Relaxed crystal structures

CoPtO3 (C2/m), relaxed in r2SCAN+U:
{"group": "C2/m", "cell": {"a": 9.813, "b": 6.922, "c": 3.155, "beta": 91.33}, "sites": [["Co", "2a", 0, 0, 0], ["Co", "2b", 0, 0.5, 0], ["Pt", "4f", 0.25, 0.25, 0.5], ["O", "4i", 0.1447, 0, 0.4996], ["O", "8j", 0.1261, 0.2976, 0.9901]]}

CoPtO3 (Cmmm), relaxed in r2SCAN+U:
{"group": "Cmmm", "cell": {"a": 6.98, "b": 9.974, "c": 3.163}, "sites": [["Co", "2a", 0, 0, 0], ["Co", "2b", 0.5, 0, 0], ["Pt", "4f", 0.25, 0.25, 0.5], ["O", "4j", 0, 0.1461, 0.5], ["O", "8p", 0.2056, 0.3711, 0]]}

CuCo2O3 (P-3m1), relaxed in r2SCAN+U:
{"group": "P-3m1", "cell": {"a": 2.84, "c": 17.001}, "sites": [["Co", "1a", 0, 0, 0], ["Co", "1b", 0, 0, 0.5], ["Co", "2d", "1/3", "2/3", 0.1691], ["Cu", "2d", "1/3", "2/3", 0.6655], ["O", "2c", 0, 0, 0.1112], ["O", "2d", "1/3", "2/3", 0.7736], ["O", "2d", "1/3", "2/3", 0.5575]]}

CoMnO3 (Cmmm), relaxed in r2SCAN+U:
{"group": "Cmmm", "cell": {"a": 7.008, "b": 9.788, "c": 2.907}, "sites": [["Co", "2a", 0, 0, 0], ["Mn", "4f", 0.25, 0.25, 0.5], ["Co", "2b", 0.5, 0, 0], ["O", "8p", 0.1969, 0.1323, 0], ["O", "4j", 0, 0.3405, 0.5]]}

KLaCoO3 (P4/mmm), relaxed in r2SCAN+U:
{"group": "P4/mmm", "cell": {"a": 3.841, "c": 11.951}, "sites": [["Co", "1a", 0, 0, 0], ["Co", "1d", 0.5, 0.5, 0.5], ["La", "2h", 0.5, 0.5, 0.1516], ["K", "2g", 0, 0, 0.368], ["O", "2f", 0, 0.5, 0], ["O", "2g", 0, 0, 0.1603], ["O", "2h", 0.5, 0.5, 0.3465]]}
